Relaxed point defects in Ca3SbN (Pm-3m)

Each is one defect in a periodic cell, named by the atoms that it adds and removes. Nearby atoms may have rearranged, and its site needn't be the most stable one. Unless it was free, the lattice is the bulk crystal's, which may come from another functional.

One N vacancy (Ca30N9Sb10, charge +1), loosely relaxed in r2SCAN:
49
Lattice="9.693 0 -4.8465 4.8465 0 9.693 0 -9.693 4.8465" pbc="T T T"
N 7.271 -2.419 -2.422
Ca 9.681 -2.444 -2.426
Ca 7.257 -0.013 -2.42
Sb 9.713 -4.855 0.008
Sb 4.846 -4.848 0
Ca 7.272 -2.42 0.002
N 2.43 -7.267 2.431
Ca 4.865 -7.268 2.408
N 7.286 -7.269 2.419
Ca 9.6 -7.262 2.412
Ca 2.425 -4.834 2.408
Ca 7.269 -4.834 2.417
Ca 12.118 -4.754 2.426
N 2.422 -2.408 2.418
Ca 4.86 -2.434 2.418
N 7.272 -2.422 2.422
Ca 9.685 -2.416 2.424
N 12.123 -2.44 2.427
Ca 2.432 -0.096 2.421
Ca 7.275 -0.011 2.426
Ca 12.12 -0.012 2.434
Ca 2.436 -7.267 4.746
Sb 9.71 -9.682 4.833
Ca 7.274 -7.266 4.845
Sb 9.71 -4.856 4.828
Ca 2.427 -2.425 4.846
Ca 7.272 -2.429 4.842
Sb 0.021 -9.68 4.865
Sb 4.838 -9.672 4.858
Ca 12.109 -7.262 4.943
Sb 4.837 -4.858 4.859
Ca 12.124 -2.413 4.862
Ca 4.939 -7.267 7.279
N 7.254 -7.269 7.271
Ca 9.678 -7.264 7.278
N 12.114 -7.271 7.259
Ca 7.289 -4.831 7.262
Ca 12.113 -4.831 7.287
Ca 4.864 -2.404 7.27
N 7.274 -2.425 7.266
Ca 9.695 -2.424 7.268
Ca 7.279 -0.013 7.251
Sb 4.833 -9.683 9.684
Sb 9.697 -9.689 9.682
Ca 7.279 -7.264 9.704
Ca 12.113 -7.269 9.68
Sb 4.833 -4.857 9.674
Ca 7.268 -2.434 9.675
Ca 4.849 -7.267 12.115

One N vacancy (Ca30N9Sb10, charge +2, atomic moments summing to 0.2 μB), loosely relaxed in r2SCAN:
49
Lattice="9.693 0 -4.8465 4.8465 0 9.693 0 -9.693 4.8465" pbc="T T T"
N 7.272 -2.422 -2.413
Ca 9.676 -2.447 -2.421
Ca 7.252 -0.018 -2.416
Sb 9.731 -4.874 0.031
Ca 7.268 -2.417 0.007
N 2.43 -7.267 2.432
Ca 4.869 -7.266 2.398
N 7.287 -7.269 2.418
Ca 9.553 -7.273 2.413
Ca 2.43 -4.835 2.4
Ca 7.261 -4.83 2.416
Ca 12.126 -4.692 2.435
N 2.42 -2.419 2.415
Ca 4.862 -2.438 2.414
N 7.273 -2.422 2.422
Ca 9.683 -2.406 2.43
N 12.126 -2.425 2.429
Ca 2.42 -0.152 2.409
Ca 7.283 -0.014 2.427
Ca 12.114 -0.009 2.443
Ca 2.438 -7.271 4.699
Sb 9.726 -9.664 4.814
Ca 7.273 -7.268 4.845
Sb 9.727 -4.876 4.814
Ca 2.427 -2.422 4.845
Ca 7.275 -2.428 4.837
Sb 9.695 -0.001 4.846
Sb 0.038 -9.671 4.875
Sb 4.816 -9.652 4.874
Sb 4.819 -4.876 4.875
Ca 12.12 -2.404 4.872
Ca 12.104 -7.267 4.992
Ca 7.286 -0.015 7.24
Ca 4.992 -7.265 7.277
N 7.259 -7.268 7.272
Ca 9.677 -7.27 7.29
N 12.115 -7.271 7.259
Ca 7.293 -4.827 7.259
Ca 12.106 -4.829 7.297
Ca 4.87 -2.399 7.264
N 7.274 -2.422 7.257
Ca 9.696 -2.422 7.268
Sb 4.819 -9.663 9.659
Ca 7.291 -7.265 9.706
Ca 12.101 -7.273 9.677
Sb 4.815 -4.873 9.658
Sb 9.692 -4.841 9.69
Ca 7.272 -2.441 9.665
Ca 4.849 -7.269 12.115

One interstitial N atom (Ca30N11Sb10, charge +1, atomic moments summing to 1.2 μB), loosely relaxed in r2SCAN:
51
Lattice="9.693 0 -4.8465 4.8465 0 9.693 0 -9.693 4.8465" pbc="T T T"
N 7.278 -2.423 -2.407
Ca 9.692 -2.427 -2.421
Ca 7.271 -0.018 -2.412
Ca 7.32 -7.284 0.043
Sb 4.846 -4.825 -0.006
Sb 9.723 -4.85 0.005
Ca 7.279 -2.397 0.013
Sb 0.039 0 0.003
Ca 4.885 -7.265 2.315
Ca 2.429 -4.808 2.325
N 7.301 -7.272 2.434
Ca 9.633 -7.273 2.43
Ca 7.266 -4.836 2.423
Ca 12.118 -4.781 2.414
N 12.122 -2.452 2.434
N 2.423 -2.4 2.407
Ca 4.852 -2.428 2.414
N 7.272 -2.425 2.421
Ca 9.693 -2.419 2.426
Ca 2.427 -0.071 2.428
Ca 7.278 -0.014 2.418
Ca 12.116 -0.044 2.517
Ca 2.484 -7.277 4.486
Sb 4.841 -9.685 4.824
Ca 7.269 -7.272 4.844
Sb 4.833 -4.858 4.833
Ca 7.266 -2.45 4.83
Ca 2.424 -2.424 4.844
Sb 9.712 -9.677 4.854
Sb 9.696 -4.864 4.86
Ca 12.122 -2.464 4.874
Sb 9.699 -0.023 4.851
Ca 12.061 -7.265 5.2
N 2.455 -7.296 6.644
Ca 7.28 -0.033 7.148
N 7.266 -2.428 7.25
Ca 4.912 -7.272 7.253
N 7.244 -7.271 7.252
Ca 7.275 -4.833 7.253
Ca 4.853 -2.421 7.263
Ca 9.695 -2.427 7.266
Ca 9.66 -7.277 7.374
N 12.113 -7.278 7.421
Ca 12.111 -4.818 7.382
N 2.4 -7.248 7.889
Ca 7.226 -7.26 9.644
Sb 4.82 -9.692 9.682
Sb 4.821 -4.85 9.685
Ca 7.268 -2.386 9.661
N 7.278 -7.266 11.959
Ca 4.85 -7.271 12.112

One interstitial N atom (Ca30N11Sb10, charge +3), loosely relaxed in r2SCAN:
51
Lattice="9.693 0 -4.8465 4.8465 0 9.693 0 -9.693 4.8465" pbc="T T T"
Ca 9.671 -2.476 -2.438
N 7.266 -2.411 -2.403
Ca 7.269 -0.007 -2.414
Sb 9.727 -4.84 0.03
Ca 7.274 -2.433 0.003
Ca 4.862 -7.271 2.408
N 7.277 -7.265 2.427
Ca 9.585 -7.308 2.405
Ca 2.437 -4.901 2.418
Ca 7.315 -4.847 2.421
Ca 12.023 -4.492 2.411
N 2.413 -2.57 2.399
Ca 4.887 -2.536 2.4
N 7.271 -2.424 2.423
Ca 9.657 -2.314 2.437
N 12.13 -2.277 2.448
Ca 2.519 -0.355 2.425
Ca 7.227 -0.002 2.418
Ca 2.432 -7.274 4.725
Sb 9.735 -9.679 4.807
Ca 7.269 -7.269 4.846
Sb 9.724 -4.847 4.812
Ca 2.423 -2.42 4.845
Ca 7.268 -2.417 4.843
Sb 4.82 -0.019 4.805
Sb 0.036 -9.67 4.86
Sb 4.82 -9.691 4.867
Sb 4.801 -4.856 4.879
Ca 12.112 -2.336 4.881
Ca 12.116 -7.267 4.967
N 2.378 -7.859 7.165
N 7.276 -2.438 7.25
Ca 12.107 -9.64 7.271
N 7.266 -7.277 7.266
Ca 9.681 -7.265 7.278
Ca 4.959 -7.234 7.284
N 12.117 -7.24 7.273
Ca 7.272 -4.843 7.251
Ca 12.103 -4.831 7.273
Ca 4.872 -2.37 7.279
Ca 9.694 -2.423 7.265
Ca 7.285 -0.018 7.259
N 2.479 -6.678 7.379
Sb 9.682 -9.675 9.7
Ca 7.287 -7.271 9.694
Ca 12.1 -7.27 9.692
Sb 4.819 -4.868 9.671
Sb 9.704 -4.863 9.673
Ca 7.277 -2.513 9.657
Ca 4.848 -7.273 12.111
N 7.274 -7.301 12.114

One interstitial N atom (Ca30N11Sb10, charge -1), loosely relaxed in r2SCAN:
51
Lattice="9.693 0 -4.8465 4.8465 0 9.693 0 -9.693 4.8465" pbc="T T T"
Ca 9.691 -2.431 -2.425
Ca 7.269 -0.003 -2.436
Ca 7.27 -7.266 -0.003
Sb 4.861 -4.844 -0.001
Sb 9.681 -4.841 -0.006
Ca 7.274 -2.434 -0.005
Ca 2.423 -2.336 0
N 2.5 -0.002 -0.005
Sb 4.948 -0.004 -0.014
Ca 4.844 -7.256 2.413
N 7.269 -7.263 2.424
Ca 9.693 -7.265 2.417
Ca 2.419 -4.847 2.42
Ca 7.274 -4.843 2.424
Ca 4.843 -2.435 2.435
N 7.273 -2.424 2.42
Ca 9.695 -2.419 2.417
N 12.114 -2.421 2.416
Ca 7.265 -0.002 2.425
Ca 12.122 -0.001 2.426
N 2.425 -2.454 2.453
Sb 9.689 -9.686 4.849
Ca 2.424 -7.36 4.84
Ca 12.113 -7.287 4.828
Sb 9.695 -4.853 4.836
Sb 4.848 -4.84 4.845
Ca 2.419 -2.397 4.828
Ca 12.117 -2.433 4.835
Sb 4.838 -0.006 4.833
Ca 7.267 -7.254 4.85
Ca 7.274 -2.408 4.859
Sb 14.428 0 4.851
Ca 2.417 -9.691 7.169
Ca 2.419 -4.853 7.239
N 7.273 -2.461 7.237
Ca 4.841 -7.256 7.281
N 7.273 -7.274 7.27
Ca 9.69 -7.272 7.27
N 12.111 -7.272 7.264
N 2.424 -7.233 7.295
Ca 12.115 -4.856 7.261
Ca 7.271 -4.84 7.292
Ca 4.854 -2.432 7.259
Ca 9.692 -2.436 7.255
N 12.115 -2.436 7.262
Ca 7.276 -0.002 7.36
Sb 9.688 -9.69 9.682
Ca 7.268 -7.297 9.706
Sb 4.837 -4.854 9.69
Ca 4.85 -7.269 12.104
N 7.27 -7.238 12.081

One interstitial N atom (Ca30N11Sb10, charge +2, atomic moments summing to 0.6 μB), loosely relaxed in r2SCAN:
51
Lattice="9.693 0 -4.8465 4.8465 0 9.693 0 -9.693 4.8465" pbc="T T T"
N 7.277 -2.422 -2.408
Ca 9.69 -2.431 -2.424
Ca 7.269 -0.02 -2.411
Sb 9.732 -4.859 -0.001
Sb 4.851 -4.825 -0.005
Ca 7.283 -2.411 0.016
Ca 7.311 -7.286 0.053
Ca 4.873 -7.27 2.322
Ca 2.432 -4.809 2.316
N 7.299 -7.27 2.445
Ca 9.627 -7.28 2.44
Ca 7.271 -4.839 2.432
Ca 12.13 -4.774 2.423
N 2.426 -2.4 2.405
Ca 4.851 -2.421 2.411
N 7.272 -2.425 2.421
Ca 9.694 -2.431 2.429
N 12.12 -2.449 2.436
Ca 2.414 -0.075 2.419
Ca 7.273 -0.011 2.408
Ca 12.116 -0.04 2.523
Ca 2.456 -7.244 4.479
Sb 4.84 -9.683 4.826
Ca 7.271 -7.271 4.844
Sb 4.838 -4.851 4.822
Ca 2.427 -2.424 4.844
Ca 7.26 -2.439 4.825
Sb 9.692 -0.026 4.839
Sb 0.03 -9.692 4.85
Sb 9.703 -9.69 4.868
Sb 9.701 -4.858 4.865
Ca 12.123 -2.461 4.875
Ca 12.089 -7.3 5.208
N 2.474 -7.311 6.635
Ca 4.918 -7.262 7.248
N 7.247 -7.273 7.243
N 7.268 -2.428 7.25
Ca 7.285 -0.017 7.165
Ca 7.273 -4.83 7.253
Ca 4.855 -2.419 7.265
Ca 9.696 -2.424 7.267
Ca 9.672 -7.273 7.364
N 12.113 -7.27 7.441
Ca 12.108 -4.832 7.367
N 2.38 -7.231 7.898
Ca 7.234 -7.257 9.635
Sb 4.817 -9.686 9.684
Sb 4.824 -4.852 9.686
Ca 7.267 -2.391 9.66
N 7.278 -7.273 11.939
Ca 4.849 -7.272 12.112

One interstitial Sb atom (Ca30N10Sb11, charge +1, atomic moments summing to 1.2 μB), loosely relaxed in r2SCAN:
51
Lattice="9.693 0 -4.8465 4.8465 0 9.693 0 -9.693 4.8465" pbc="T T T"
Sb 9.56 -0.043 -3.554
N 7.248 -2.458 -2.366
Ca 9.685 -2.663 -2.21
Ca 7.005 -0.004 -2.171
Ca 7.397 -7.409 0.009
Sb 9.692 -4.932 0.037
Ca 7.249 -2.455 0.043
Sb 4.757 0 0.031
Sb 9.633 -0.009 0.093
Ca 11.988 -0.007 2.212
Ca 4.853 -7.188 2.404
Ca 7.241 -4.852 2.379
Ca 2.515 -4.839 2.372
Ca 4.851 -2.421 2.398
N 7.275 -2.444 2.418
Ca 9.706 -2.448 2.438
N 12.126 -2.442 2.385
Ca 7.273 -0.003 2.419
N 7.24 -7.254 2.475
N 2.419 -2.448 2.455
Ca 9.678 -7.101 2.642
Ca 2.56 0.001 2.625
Ca 2.317 -7.372 4.828
Ca 12.118 -7.194 4.845
Sb 4.842 -4.884 4.808
Ca 2.43 -2.505 4.839
Ca 7.31 -2.479 4.797
Sb 9.79 -0.005 4.81
Ca 7.238 -7.22 4.887
Sb 9.704 -4.816 4.876
Ca 12.229 -2.326 4.856
Ca 4.869 -2.598 7.042
Ca 7.541 -0.003 7.01
Ca 4.842 -7.251 7.246
N 12.129 -7.251 7.228
N 7.307 -2.446 7.209
N 2.422 -7.258 7.299
N 7.273 -7.255 7.266
Ca 9.697 -7.278 7.286
Ca 12.032 -4.86 7.312
Ca 2.427 -4.85 7.266
Ca 7.306 -4.848 7.305
Ca 9.694 -2.511 7.279
Sb 4.913 -9.689 9.592
Ca 7.299 -7.244 9.642
Sb 4.855 -4.766 9.647
Sb 9.696 -4.851 9.687
Ca 7.151 -2.29 9.675
Ca 4.863 -7.036 11.894
N 7.299 -7.241 12.05
Sb 4.985 -9.656 13.239

One interstitial Sb atom (Ca30N10Sb11, charge +3), loosely relaxed in r2SCAN:
51
Lattice="9.693 0 -4.8465 4.8465 0 9.693 0 -9.693 4.8465" pbc="T T T"
Ca 9.709 -2.507 -2.556
Ca 7.257 -0.018 -2.135
Sb 9.731 -4.954 -0.04
Ca 7.269 -2.49 0.008
Sb 4.876 -0.116 -0.022
Sb 9.712 -0.09 -0.044
Ca 4.858 -7.374 2.3
Ca 7.292 -4.946 2.346
N 7.271 -7.371 2.391
Ca 9.622 -7.398 2.394
Ca 2.47 -4.951 2.376
N 2.43 -2.502 2.433
Ca 4.844 -2.484 2.38
N 7.27 -2.539 2.387
Ca 2.441 -0.127 2.399
Ca 7.262 -0.083 2.396
Ca 9.696 -2.468 2.455
N 12.108 -2.244 2.761
Ca 12.105 -3.924 4.265
Ca 2.532 -7.653 4.633
Sb 0.167 -9.653 4.821
Ca 12.11 -7.304 4.826
Ca 2.399 -2.496 4.8
Ca 7.232 -2.499 4.812
Sb 4.795 -0.089 4.794
Ca 7.213 -7.32 4.859
Sb 4.758 -4.973 4.851
Sb 9.438 -5.028 4.87
Ca 12.117 -1.362 4.946
Sb 2.405 -5.377 6.607
Ca 12.113 -9.65 7.02
N 12.125 -2.464 7.044
N 2.434 -7.363 7.082
Ca 7.255 -0.118 7.13
N 7.246 -7.361 7.229
Ca 9.663 -7.33 7.242
N 12.12 -7.277 7.188
N 7.243 -2.511 7.226
Ca 9.684 -2.507 7.17
Ca 4.923 -7.39 7.301
Ca 7.265 -4.922 7.304
Ca 12.074 -4.906 7.327
Ca 4.833 -2.468 7.299
Sb 9.534 -9.649 9.641
Ca 12.109 -7.369 9.644
Ca 7.33 -2.484 9.646
Ca 7.29 -7.352 9.657
Sb 9.764 -4.896 9.669
Sb 5.066 -5.022 9.752
N 7.3 -7.371 12.056
Ca 4.879 -7.339 12.064

One interstitial Sb atom (Ca30N10Sb11, charge -1), loosely relaxed in r2SCAN:
51
Lattice="9.693 0 -4.8465 4.8465 0 9.693 0 -9.693 4.8465" pbc="T T T"
Sb 9.651 -0.016 -3.522
N 7.231 -2.477 -2.335
Ca 9.673 -2.622 -2.214
Sb 9.689 -4.938 0.031
Ca 7.229 -2.465 0.033
Ca 2.215 -2.195 -0.004
Sb 9.617 -0.01 0.106
Ca 11.981 -0.011 2.186
Ca 4.851 -7.208 2.413
Ca 7.224 -4.871 2.361
Ca 2.513 -4.848 2.378
N 12.088 -2.476 2.358
Ca 4.836 -2.433 2.391
N 7.274 -2.444 2.416
Ca 7.274 -0.003 2.418
N 7.227 -7.227 2.5
N 2.462 -2.471 2.478
Ca 9.707 -2.462 2.451
Ca 9.676 -7.11 2.642
Ca 7.07 -9.692 2.667
Ca 2.22 -7.479 4.835
Ca 12.124 -7.161 4.846
Sb 4.846 -4.885 4.81
Ca 2.422 -2.54 4.839
Ca 7.313 -2.498 4.801
Sb 9.788 -0.006 4.814
Sb 4.762 -9.691 4.873
Ca 7.234 -7.201 4.883
Sb 9.7 -4.817 4.873
Ca 12.328 -2.22 4.852
Ca 4.869 -2.589 7.042
Ca 7.478 -0.006 7.018
Ca 4.839 -7.236 7.234
N 12.087 -7.227 7.207
N 7.321 -2.473 7.186
N 7.274 -7.256 7.268
Ca 9.71 -7.267 7.292
N 2.46 -7.223 7.326
Ca 2.427 -4.85 7.266
Ca 12.032 -4.852 7.306
Ca 7.322 -4.83 7.324
Ca 9.696 -2.49 7.272
Ca 2.567 -9.691 7.497
Sb 4.931 -9.687 9.574
Ca 12.334 -7.504 9.685
Ca 7.318 -7.233 9.651
Sb 9.697 -4.85 9.688
Sb 4.858 -4.758 9.654
Ca 4.872 -7.076 11.898
N 7.318 -7.222 12.018
Sb 4.898 -9.682 13.208

One interstitial Sb atom (Ca30N10Sb11, charge +2, atomic moments summing to 0.6 μB), loosely relaxed in r2SCAN:
51
Lattice="9.693 0 -4.8465 4.8465 0 9.693 0 -9.693 4.8465" pbc="T T T"
N 7.239 -2.461 -2.368
Ca 9.669 -2.626 -2.224
Ca 6.96 -0.016 -2.168
Ca 7.36 -7.364 0.015
Sb 9.693 -4.915 0.033
Ca 7.25 -2.459 0.045
Sb 4.759 -0.003 0.039
Sb 9.65 -0.011 0.082
Sb 9.476 -9.653 1.272
Ca 12.014 -0.021 2.233
Ca 4.851 -7.173 2.404
Ca 2.491 -4.832 2.374
Ca 7.244 -4.839 2.389
N 2.387 -2.42 2.441
Ca 4.844 -2.412 2.399
N 7.267 -2.443 2.42
Ca 9.705 -2.446 2.442
N 12.126 -2.446 2.384
Ca 7.273 -0.003 2.419
N 7.248 -7.264 2.475
Ca 9.691 -7.066 2.652
Ca 2.326 -7.358 4.828
Ca 12.13 -7.203 4.849
Sb 4.841 -4.893 4.797
Ca 2.417 -2.495 4.836
Ca 7.305 -2.467 4.796
Sb 9.789 -0.003 4.797
Ca 7.243 -7.232 4.888
Sb 9.704 -4.806 4.888
Ca 12.221 -2.341 4.856
Ca 4.856 -2.633 7.033
Ca 4.843 -7.252 7.242
N 12.16 -7.279 7.243
N 7.299 -2.436 7.209
N 2.422 -7.254 7.3
N 7.281 -7.256 7.264
Ca 9.703 -7.287 7.285
Ca 2.427 -4.85 7.266
Ca 7.302 -4.861 7.295
Ca 12.057 -4.867 7.311
Ca 9.697 -2.527 7.28
Ca 2.532 -9.679 7.451
Sb 5.069 -0.044 8.41
Sb 4.897 -9.686 9.605
Ca 7.298 -7.241 9.639
Sb 9.697 -4.851 9.687
Sb 4.856 -4.783 9.652
Ca 7.186 -2.335 9.669
Ca 7.587 -9.683 11.852
Ca 4.878 -7.072 11.908
N 7.308 -7.239 12.052

One interstitial Ca atom (Ca31N10Sb10, charge +2), loosely relaxed in r2SCAN:
51
Lattice="9.693 0 -4.8465 4.8465 0 9.693 0 -9.693 4.8465" pbc="T T T"
Ca 9.681 -2.342 -2.48
Sb 9.711 -4.844 -0.051
Ca 7.269 -2.4 -0.04
Sb 9.534 -0.004 0.087
Ca 2.401 -0.007 1.094
Ca 7.242 -9.691 2.328
Ca 2.423 -4.863 2.295
Ca 4.874 -7.265 2.352
N 7.293 -7.263 2.355
Ca 9.677 -7.335 2.37
N 2.437 -7.196 2.392
Ca 7.272 -4.847 2.375
N 12.103 -2.5 2.353
Ca 4.865 -2.356 2.37
N 7.247 -2.431 2.389
Ca 9.665 -2.43 2.398
N 2.421 -2.036 2.358
Ca 7.298 -0.002 2.416
Ca 12.045 -0.001 2.404
Ca 12.121 -4.83 2.454
Sb 5.013 -9.691 4.652
Ca 2.446 -6.992 4.721
Sb 14.34 -0.008 4.66
Ca 7.275 -7.294 4.783
Sb 9.702 -4.857 4.785
Sb 4.831 -4.843 4.793
Ca 7.289 -2.434 4.801
Ca 12.096 -2.434 4.805
Sb 9.691 0.001 4.797
Ca 12.1 -7.012 4.913
Ca 2.4 -2.693 4.877
Sb 5.045 0 4.935
Ca 7.244 -4.891 7.135
N 2.426 -7.665 7.211
Ca 4.86 -7.355 7.221
N 7.242 -7.273 7.222
Ca 9.674 -7.258 7.241
N 12.102 -7.24 7.205
N 7.285 -2.452 7.232
Ca 4.852 -2.39 7.214
Ca 9.713 -2.435 7.199
N 12.145 -2.421 7.214
Ca 7.34 0 7.181
Ca 12.142 -4.803 7.302
Ca 2.451 -9.691 8.474
Ca 7.291 -2.695 9.528
Ca 7.285 -7.258 9.634
Ca 12.097 -7.26 9.636
Sb 4.845 -4.848 9.642
Sb 9.69 -4.838 9.657
Ca 4.843 -7.304 12.077

One interstitial Ca atom (Ca31N10Sb10, charge +1, atomic moments summing to 0.3 μB), relaxed in r2SCAN:
51
Lattice="9.693 0 -4.8465 4.8465 0 9.693 0 -9.693 4.8465" pbc="T T T"
Ca 9.68 -2.325 -2.489
Sb 5.028 0 -0.226
Sb 9.71 -4.847 -0.051
Ca 7.268 -2.401 -0.041
Sb 9.514 0 0.126
Ca 2.437 0 1.128
Ca 7.268 -9.69 2.326
Ca 4.875 -7.273 2.346
Ca 2.428 -4.848 2.296
N 7.294 -7.26 2.355
Ca 9.682 -7.349 2.367
N 2.441 -7.193 2.385
Ca 7.269 -4.847 2.373
Ca 12.117 -4.846 2.448
N 12.1 -2.503 2.359
N 7.247 -2.434 2.389
Ca 9.665 -2.423 2.4
Ca 4.859 -2.345 2.376
N 2.419 -2.077 2.364
Ca 7.273 -0.004 2.418
Ca 12.067 -0.003 2.398
Ca 2.41 -0.002 3.61
Sb 14.359 -0.006 4.644
Ca 2.446 -7.002 4.716
Ca 7.274 -7.293 4.784
Sb 9.702 -4.859 4.786
Sb 4.832 -4.845 4.794
Ca 7.284 -2.43 4.799
Ca 12.101 -2.434 4.802
Sb 9.692 -0.001 4.795
Ca 12.107 -7.022 4.913
Ca 2.4 -2.689 4.876
Ca 7.246 -4.889 7.138
N 2.428 -7.619 7.22
Ca 4.861 -7.37 7.231
N 7.245 -7.27 7.224
Ca 9.675 -7.271 7.24
N 12.106 -7.237 7.214
N 7.281 -2.456 7.222
Ca 4.847 -2.39 7.207
Ca 9.712 -2.424 7.197
N 12.142 -2.424 7.212
Ca 12.142 -4.805 7.298
Ca 7.282 -2.676 9.525
Ca 7.285 -7.26 9.635
Ca 12.102 -7.264 9.638
Sb 4.847 -4.848 9.642
Sb 9.687 -4.834 9.651
Sb 5.027 -9.689 9.793
Ca 7.322 -9.692 12.037
Ca 4.848 -7.305 12.078

N in place of one Ca atom (Ca29N11Sb10, charge +1), loosely relaxed in r2SCAN:
50
Lattice="9.693 0 -4.8465 4.8465 0 9.693 0 -9.693 4.8465" pbc="T T T"
Ca 9.729 -2.511 -2.432
N 7.299 -2.428 -2.434
Ca 7.425 -0.152 -2.44
Sb 9.644 -4.821 -0.038
Ca 2.435 -2.408 0.018
Ca 7.309 -2.423 0.002
Sb 4.931 -4.888 0.079
Sb 9.671 -0.03 0.058
N 8.327 -7.306 2.342
N 7.137 -7.244 2.424
Ca 11.91 -4.945 2.416
Ca 2.441 -4.835 2.443
N 12.116 -2.458 2.399
N 2.437 -2.405 2.418
Ca 4.845 -2.362 2.438
N 7.305 -2.395 2.449
Ca 9.73 -2.335 2.442
Ca 12.186 -0.021 2.366
Ca 4.675 -7.29 2.515
Ca 7.369 -4.681 2.457
Ca 11.925 -7.264 4.732
Sb 4.947 -9.642 4.797
Sb 4.941 -4.889 4.79
Ca 12.146 -2.472 4.808
Ca 2.433 -2.436 4.835
Sb 4.865 -0.017 4.83
Ca 2.179 -7.274 4.945
Sb 9.678 -4.788 4.924
Ca 7.282 -2.39 4.887
Ca 7.453 -7.251 4.991
Ca 4.857 -7.252 7.238
N 12.132 -7.278 7.237
Ca 12.122 -4.84 7.233
Ca 7.28 -9.68 7.287
Ca 2.253 -9.603 7.288
N 2.58 -7.271 7.258
N 7.336 -7.26 7.287
Ca 7.314 -4.829 7.299
Ca 4.836 -2.523 7.26
N 7.287 -2.416 7.299
Ca 9.715 -2.39 7.273
Ca 7.214 -0.005 7.303
Ca 9.741 -7.284 7.363
Ca 12.25 -7.281 9.535
Ca 7.285 -7.268 9.694
Sb 4.872 -4.855 9.672
Sb 4.808 -0.075 9.653
Sb 9.782 -9.626 9.764
Ca 4.835 -7.244 11.948
N 7.231 -7.265 12.131

N in place of one Ca atom (Ca29N11Sb10, charge -1, atomic moments summing to 1.2 μB), loosely relaxed in r2SCAN:
50
Lattice="9.693 0 -4.8465 4.8465 0 9.693 0 -9.693 4.8465" pbc="T T T"
Ca 9.728 -2.462 -2.436
N 7.31 -2.385 -2.423
Ca 7.46 -0.034 -2.421
Sb 9.692 -4.78 -0.073
Ca 7.464 -7.27 -0.042
Sb 4.885 -4.859 0.034
Ca 2.448 -2.409 0.005
Ca 7.303 -2.42 0.003
Sb 9.717 -0.052 0.076
N 6.938 -7.268 2.438
N 8.244 -7.261 2.409
Ca 11.962 -4.933 2.416
Ca 2.418 -4.837 2.437
Ca 7.43 -4.796 2.434
N 2.441 -2.414 2.416
Ca 4.856 -2.414 2.425
N 7.304 -2.441 2.436
Ca 9.728 -2.372 2.435
N 12.124 -2.449 2.416
Ca 7.284 -0.002 2.424
Ca 12.168 -0.017 2.395
Ca 4.675 -7.288 2.533
Ca 11.949 -7.265 4.729
Sb 4.89 -9.688 4.832
Sb 4.889 -4.854 4.825
Ca 2.436 -2.428 4.84
Ca 12.138 -2.436 4.832
Sb 4.859 -0.014 4.829
Ca 7.508 -7.261 4.894
Sb 9.718 -4.759 4.924
Ca 7.286 -2.418 4.866
Ca 2.154 -7.281 4.954
Ca 4.87 -7.256 7.195
Ca 2.307 -9.615 7.269
N 2.598 -7.27 7.258
N 7.347 -7.271 7.254
N 12.135 -7.268 7.289
Ca 7.334 -4.835 7.276
Ca 12.116 -4.834 7.256
Ca 4.84 -2.51 7.262
N 7.291 -2.425 7.276
Ca 9.723 -2.356 7.28
Ca 7.202 -0.014 7.29
Ca 9.75 -7.287 7.37
Sb 4.839 -0.091 9.612
Sb 9.732 -9.665 9.732
Ca 7.267 -7.275 9.686
Sb 4.866 -4.851 9.676
Ca 4.823 -7.251 11.986
N 7.204 -7.27 12.12

Sb in place of one Ca atom (Ca29N10Sb11, charge +3), relaxed in r2SCAN:
50
Lattice="9.693 0 -4.8465 4.8465 0 9.693 0 -9.693 4.8465" pbc="T T T"
Ca 9.7 -2.478 -2.466
N 7.281 -2.428 -2.421
Ca 7.358 -0.052 -2.425
Sb 9.704 -9.654 0.037
Sb 4.883 -4.875 0.015
Sb 9.701 -4.891 0.039
Ca 7.254 -2.418 0.005
N 2.462 -7.276 2.42
Ca 4.801 -7.293 2.429
N 7.605 -7.252 2.419
Sb 9.696 -7.213 2.438
Ca 2.463 -4.85 2.406
Ca 7.293 -4.783 2.42
Ca 12.075 -4.786 2.418
N 2.405 -2.431 2.418
Ca 4.845 -2.414 2.42
N 7.29 -2.421 2.423
N 12.114 -2.424 2.414
Ca 2.368 -0.059 2.416
Ca 7.245 -0.002 2.439
Ca 12.138 0 2.418
Ca 9.694 -2.376 2.455
Sb 9.691 -9.665 4.817
Sb 4.852 -9.642 4.847
Ca 2.36 -7.277 4.787
Sb 4.854 -4.9 4.843
Sb 9.679 -4.913 4.778
Ca 2.448 -2.426 4.836
Ca 7.255 -2.4 4.847
Ca 12.123 -2.424 4.843
Ca 7.33 -7.278 4.902
Ca 12.052 -7.277 4.896
Ca 4.851 -2.466 7.238
N 2.098 -7.282 7.27
Ca 4.897 -7.261 7.262
N 7.241 -7.27 7.266
N 12.122 -7.271 7.268
Ca 12.101 -4.852 7.271
Ca 7.272 -4.842 7.281
N 7.278 -2.428 7.263
Ca 9.7 -2.366 7.305
Ca 7.269 -0.01 7.257
Ca 9.697 -7.289 7.354
Ca 12.195 -7.276 9.642
Sb 4.814 -9.67 9.667
Sb 9.726 -9.68 9.72
Ca 7.271 -7.273 9.689
Sb 4.823 -4.87 9.669
Ca 7.287 -2.446 9.684
Ca 4.854 -7.265 12.029
